Relaxed structures: Fm-3m PbF2(110) on I-42d ZnSnAs2(110)

2 cells of PbF2(110) on 1 of ZnSnAs2(110), with [1-12] along [1-11]; the film is strained by −0.7% and −0.7% in the plane and +0.8% along its normal. The learned potential PET-MAD placed the film on the substrate, for up to three pairs of terminations. DFT then relaxed up to 6 Å on each side of the interface, with the rest of the substrate held and the rest of the film rigid, and the same atoms of each slab alone.

The interface (22 As, 36 F, 18 Pb, 11 Sn and 11 Zn atoms), relaxed in r2SCAN+rVV10:
98
Lattice="7.1687 0 0 -2.3937 6.7572 0 0 0 53.76" pbc="T T F"
As 2.604 0.789 6.861
As 4.857 4.075 6.916
Sn -2.019 6.585 7.545
Zn 2.673 3.09 7.58
Zn 3.506 0.043 9.043
As 1.245 4.325 9.096
Sn -1.184 3.351 9.169
As 5.871 0.737 9.302
As 2.344 0.762 11.131
Sn 2.394 3.385 11.253
Zn -2.385 6.745 11.271
As 4.849 4.293 11.358
As 6.03 0.924 13.219
Sn 3.584 0 13.316
Zn -1.197 3.379 13.316
As 1.136 4.144 13.413
As 4.72 4.144 15.287
Sn 0 0 15.385
Zn 2.388 3.379 15.385
As 2.445 0.924 15.482
As 1.248 4.303 17.356
Zn 3.584 0 17.453
Sn -1.197 3.379 17.453
As 5.917 0.765 17.55
As 2.333 0.765 19.424
Zn 0 0 19.522
Sn 2.388 3.379 19.522
As 4.833 4.303 19.619
As 6.03 0.924 21.493
Sn 3.584 0 21.59
Zn -1.197 3.379 21.59
As 1.136 4.144 21.687
Zn 2.396 3.371 23.644
As 4.726 4.151 23.553
Sn 7.162 0.006 23.666
As 2.445 0.914 23.763
As 1.277 4.322 25.618
Sn -1.161 3.384 25.698
Zn 3.525 0.023 25.786
As 5.879 0.776 25.821
Sn 2.592 3.167 27.548
Zn -2.293 6.746 27.659
As 2.409 0.656 27.858
As 4.896 4.292 27.88
F 1.698 3.894 29.256
F 6.429 0.499 29.407
Pb -0.761 2.999 30.116
Pb 1.647 6.498 30.089
F 4.253 2.083 30.443
F -0.388 5.313 30.594
Pb -1.905 6.4 32.127
F 2.819 0.582 32.16
Pb 2.828 3.071 32.181
F 5.173 3.891 32.155
F 0.417 2.201 32.323
F 2.871 5.592 32.374
F -0.895 5.687 34.145
F 3.885 2.323 34.16
F 6.34 0.589 34.334
Pb -0.78 3.071 34.268
F 1.564 3.948 34.319
Pb 1.619 6.459 34.261
F 2.79 0.559 36.382
F 0.383 2.258 36.381
Pb 2.779 3.094 36.385
F 5.177 3.937 36.382
F 2.771 5.636 36.381
Pb -2.002 6.473 36.385
F 6.374 0.559 38.483
F 3.968 2.258 38.482
Pb -0.805 3.094 38.485
F 1.593 3.937 38.483
F -0.813 5.636 38.482
Pb 1.582 6.473 38.485
F 2.79 0.559 40.583
F 0.383 2.258 40.583
Pb 2.779 3.094 40.586
F 5.177 3.937 40.583
F 2.771 5.636 40.583
Pb -2.002 6.473 40.586
F 6.364 0.566 42.666
F 3.984 2.244 42.66
Pb -0.806 3.089 42.654
F 1.583 3.945 42.666
F -0.797 5.622 42.66
Pb 1.581 6.467 42.654
F 2.845 0.516 44.894
F 0.33 2.289 44.894
Pb 2.779 3.089 44.905
F 5.233 3.895 44.894
F 2.717 5.667 44.894
Pb -2.003 6.468 44.905
F 6.317 0.604 46.754
F 4.036 2.211 46.751
Pb -0.815 3.072 46.811
F 1.536 3.983 46.754
F -0.745 5.589 46.751
Pb 1.572 6.451 46.811

The strained slab of Fm-3m PbF2(110) alone (36 F and 18 Pb atoms), relaxed in r2SCAN+rVV10:
54
Lattice="7.1687 0 0 -2.3937 6.7572 0 0 0 30.24" pbc="T T F"
Pb -0.782 3.063 6.822
Pb 1.605 6.44 6.824
F 6.338 0.578 6.882
F 4.061 2.186 6.884
F 1.552 3.956 6.888
F -0.718 5.562 6.886
F 2.866 0.492 8.72
F 0.353 2.268 8.722
Pb 2.804 3.07 8.719
F 5.256 3.868 8.722
F 2.744 5.644 8.72
Pb -1.976 6.446 8.718
F 6.39 0.543 10.954
F 4.005 2.222 10.955
Pb -0.78 3.069 10.964
F 1.606 3.923 10.954
F -0.776 5.598 10.952
Pb 1.608 6.449 10.96
F 2.816 0.534 13.019
F 0.409 2.234 13.019
Pb 2.805 3.07 13.022
F 5.203 3.913 13.019
F 2.797 5.612 13.019
Pb -1.976 6.449 13.022
F 6.4 0.534 15.12
F 3.994 2.234 15.119
Pb -0.779 3.07 15.123
F 1.619 3.913 15.12
F -0.787 5.612 15.119
Pb 1.608 6.449 15.123
F 2.816 0.534 17.221
F 0.409 2.234 17.22
Pb 2.805 3.07 17.224
F 5.203 3.913 17.221
F 2.797 5.612 17.22
Pb -1.976 6.449 17.224
F 6.39 0.542 19.304
F 4.01 2.219 19.297
Pb -0.78 3.064 19.292
F 1.609 3.92 19.304
F -0.771 5.598 19.297
Pb 1.608 6.443 19.292
F 2.871 0.492 21.531
F 0.356 2.265 21.532
Pb 2.805 3.065 21.542
F 5.259 3.87 21.531
F 2.743 5.643 21.532
Pb -1.976 6.444 21.542
F 6.344 0.58 23.392
F 4.062 2.186 23.389
Pb -0.789 3.048 23.448
F 1.562 3.959 23.392
F -0.719 5.565 23.389
Pb 1.598 6.426 23.448
